Relaxed structures: Im-3m Nb(111) on Immm RbO(011)

4 cells of Nb(111) on 4 of RbO(011), with [1-21] along [100]; the film is strained by +2.6% and −1.2% in the plane and −1.1% along its normal. The learned potential PET-MAD placed the film on the substrate, for up to three pairs of terminations. DFT then relaxed up to 6 Å on each side of the interface, with the rest of the substrate held and the rest of the film rigid, and the same atoms of each slab alone.

The interface (Nb52O32Rb32), relaxed in r2SCAN+rVV10:
116
Lattice="-8.2801 0 0 0 -9.2067 0 0 0 43.2" pbc="T T F"
Rb -4.153 -7.579 7.022
Rb -0.013 -7.579 7.022
Rb -6.223 -2.975 7.022
Rb -2.083 -2.975 7.022
O -4.156 -4.752 7.578
O -0.016 -4.752 7.578
O -6.226 -0.148 7.578
O -2.086 -0.148 7.578
O -6.228 -8.367 8.726
O -2.087 -8.367 8.726
O -4.157 -3.763 8.726
O -0.017 -3.763 8.726
Rb -6.222 -5.559 9.267
Rb -2.082 -5.559 9.267
Rb -4.151 -0.956 9.267
Rb -0.011 -0.956 9.267
Rb -6.21 -8.301 11.589
Rb -2.07 -8.301 11.589
Rb -4.14 -3.698 11.589
Rb 0 -3.698 11.589
O -6.21 -5.503 12.126
O -2.07 -5.503 12.126
O -4.14 -0.9 12.126
O 0 -0.9 12.126
O -4.14 -9.127 13.282
O 0 -9.127 13.282
O -6.21 -4.524 13.282
O -2.07 -4.524 13.282
Rb -4.14 -6.329 13.818
Rb 0 -6.329 13.818
Rb -6.21 -1.726 13.818
Rb -2.07 -1.726 13.818
Rb -4.14 -9.058 16.13
Rb 0 -9.058 16.13
Rb -6.21 -4.454 16.13
Rb -2.07 -4.454 16.13
O -4.14 -6.26 16.666
O 0 -6.26 16.666
O -6.21 -1.656 16.666
O -2.07 -1.656 16.666
O -4.14 -5.28 17.823
O 0 -5.28 17.823
O -6.21 -0.677 17.823
O -2.07 -0.677 17.823
Rb -8.244 -2.437 18.25
Rb -6.255 -7.133 18.328
Rb -2.054 -7.129 18.306
Rb -4.133 -2.485 18.406
Rb -4.185 -5.431 20.634
Rb -1.883 -0.576 20.604
Rb -0.963 -4.683 20.668
O -1.855 -7.035 21.035
O -3.405 -2.876 20.995
Rb -5.39 -0.987 22.134
O -5.383 -6.989 22.606
Rb -8.007 -7.674 22.774
O -0.042 -1.266 22.789
Rb -6.554 -4.508 23.378
Rb -2.341 -2.916 23.405
Rb -2.808 -7.339 23.461
O -5.515 -7.172 24.035
O -0.593 -0.777 24.026
O -0.868 -5.255 24.104
O -4.959 -2.554 24.222
Nb -0.963 -5.127 25.923
Nb -0.835 -0.558 25.923
Nb -5.339 -7.253 25.958
Nb -5.034 -2.591 26.023
Nb -3.753 -5.033 26.921
Nb -7.877 -2.733 26.926
Nb -3.711 -0.319 26.901
Nb -7.906 -7.355 26.953
Nb -2.38 -7.32 27.691
Nb -6.516 -4.998 27.653
Nb -2.379 -2.696 27.655
Nb -6.526 -0.39 27.686
Nb -5.136 -7.294 28.729
Nb -1.006 -5.01 28.7
Nb -5.111 -2.686 28.744
Nb -0.987 -0.424 28.713
Nb -3.738 -4.994 29.62
Nb -7.877 -2.708 29.617
Nb -3.73 -0.389 29.621
Nb -7.877 -7.3 29.652
Nb -2.347 -7.295 30.593
Nb -6.498 -4.996 30.594
Nb -2.354 -2.702 30.579
Nb -6.495 -0.398 30.591
Nb -5.109 -7.302 31.53
Nb -0.969 -5 31.53
Nb -5.109 -2.698 31.53
Nb -0.969 -0.397 31.53
Nb -7.885 -7.301 32.467
Nb -3.745 -4.999 32.467
Nb -7.885 -2.698 32.467
Nb -3.745 -0.396 32.467
Nb -2.381 -7.3 33.414
Nb -6.521 -4.999 33.414
Nb -2.381 -2.697 33.414
Nb -6.521 -0.395 33.414
Nb -5.145 -7.298 34.32
Nb -1.005 -4.996 34.32
Nb -5.145 -2.695 34.32
Nb -1.005 -0.393 34.32
Nb -7.906 -7.299 35.374
Nb -3.766 -4.998 35.374
Nb -7.906 -2.696 35.374
Nb -3.766 -0.395 35.374
Nb -2.399 -7.302 36.172
Nb -6.539 -5 36.172
Nb -2.399 -2.698 36.172
Nb -6.539 -0.397 36.172
Nb -5.168 -7.296 36.859
Nb -1.028 -4.994 36.859
Nb -5.168 -2.692 36.859
Nb -1.028 -0.391 36.859

The strained slab of Im-3m Nb(111) alone (Nb52), relaxed in r2SCAN+rVV10:
52
Lattice="-8.2801 0 0 0 -9.2067 0 0 0 24" pbc="T T F"
Nb -5.159 -7.076 6.671
Nb -1.018 -4.776 6.67
Nb -5.157 -2.473 6.671
Nb -1.018 -0.173 6.671
Nb -7.938 -7.077 7.37
Nb -3.797 -4.776 7.371
Nb -7.938 -2.474 7.37
Nb -3.798 -0.172 7.371
Nb -2.444 -7.078 8.155
Nb -6.584 -4.776 8.154
Nb -2.444 -2.474 8.155
Nb -6.584 -0.172 8.155
Nb -5.19 -7.078 9.217
Nb -1.049 -4.777 9.216
Nb -5.19 -2.475 9.216
Nb -1.049 -0.173 9.216
Nb -7.951 -7.079 10.11
Nb -3.811 -4.777 10.111
Nb -7.952 -2.475 10.11
Nb -3.811 -0.174 10.11
Nb -2.434 -7.079 11.059
Nb -6.574 -4.778 11.059
Nb -2.434 -2.476 11.059
Nb -6.574 -0.174 11.059
Nb -5.185 -7.08 12.001
Nb -1.045 -4.778 12.001
Nb -5.185 -2.476 12.001
Nb -1.045 -0.175 12.001
Nb -7.961 -7.079 12.937
Nb -3.821 -4.778 12.937
Nb -7.961 -2.476 12.937
Nb -3.821 -0.174 12.937
Nb -2.456 -7.079 13.884
Nb -6.596 -4.777 13.884
Nb -2.456 -2.475 13.884
Nb -6.596 -0.173 13.884
Nb -5.221 -7.076 14.79
Nb -1.081 -4.775 14.79
Nb -5.221 -2.473 14.79
Nb -1.081 -0.171 14.79
Nb -7.981 -7.078 15.845
Nb -3.841 -4.776 15.845
Nb -7.981 -2.474 15.845
Nb -3.841 -0.173 15.845
Nb -2.474 -7.08 16.643
Nb -6.614 -4.778 16.643
Nb -2.474 -2.477 16.643
Nb -6.614 -0.175 16.643
Nb -5.243 -7.074 17.329
Nb -1.103 -4.772 17.329
Nb -5.243 -2.471 17.329
Nb -1.103 -0.169 17.329
